Relaxed point defects in InS (Pnnm)

Each is one defect in a periodic cell, named by the atoms that it adds and removes. Nearby atoms may have rearranged, and its site needn't be the most stable one. Unless it was free, the lattice is the bulk crystal's, which may come from another functional.

One In vacancy (In31S32, net moment 1 μB), relaxed in r2SCAN:
63
Lattice="9.4055 0 7.9278 -18.811 0 0 -9.4055 -10.6583 -15.8557" pbc="T T T"
In -9.175 -9.289 -12.039
In -22.801 -9.435 -11.845
In -18.005 -9.419 -11.84
In -13.725 -9.349 -11.797
S -7.39 -9.028 -10.102
S -16.345 -9.053 -10.036
S -11.985 -9.011 -9.907
S -21.272 -9.046 -9.831
In -20.44 -6.694 -9.814
In -11.261 -6.593 -9.785
In -8.785 -9.4 -7.989
S -4.908 -7.007 -8.029
In -13.485 -9.401 -7.904
In -4.094 -9.396 -7.876
S -14.271 -7.005 -7.923
S -9.588 -7.008 -7.902
S -18.786 -6.944 -7.501
S -17.64 -8.504 -6.644
S -7.185 -8.987 -6.024
In -15.895 -6.617 -6.033
In -6.417 -6.574 -6.008
S -11.886 -9.021 -5.919
S -2.597 -8.992 -5.865
In -11.096 -6.629 -5.876
In -17.056 -4.075 -5.934
In -12.31 -4.103 -5.928
In -21.75 -3.987 -5.922
In -7.591 -4.017 -5.945
In -1.926 -6.57 -5.786
S -14.398 -7.125 -4.053
S -4.789 -6.877 -4.05
S -18.611 -3.661 -3.959
S -9.159 -3.675 -3.958
S -9.505 -7.029 -3.891
S -0.318 -6.882 -3.858
S -13.842 -3.772 -3.905
S -4.522 -3.632 -3.948
In -6.413 -6.651 -2.056
In 2.874 -6.674 -2.055
In -17.027 -4.097 -1.995
In -7.563 -4.085 -1.975
In -2.946 -4.026 -1.96
S -16.243 -1.695 -1.984
S -11.533 -1.689 -1.974
S -2.127 -1.647 -1.997
In -12.276 -4.104 -1.901
S -6.851 -1.661 -1.946
S 0.234 -3.752 0.006
S -13.9 -3.654 0.021
S -9.183 -3.696 -0.016
S -4.5 -3.683 0.033
In -9.944 -1.285 -0.005
In -5.268 -1.278 0.033
In -0.515 -1.321 -0.006
In -14.725 -1.244 0
S -6.817 -1.689 2.019
S -2.17 -1.687 1.971
S -11.507 -1.627 1.989
S 2.531 -1.55 2.002
In -0.609 -1.308 3.934
In -5.204 -1.351 3.986
In -9.914 -1.235 3.973
In 4.107 -1.241 4.008
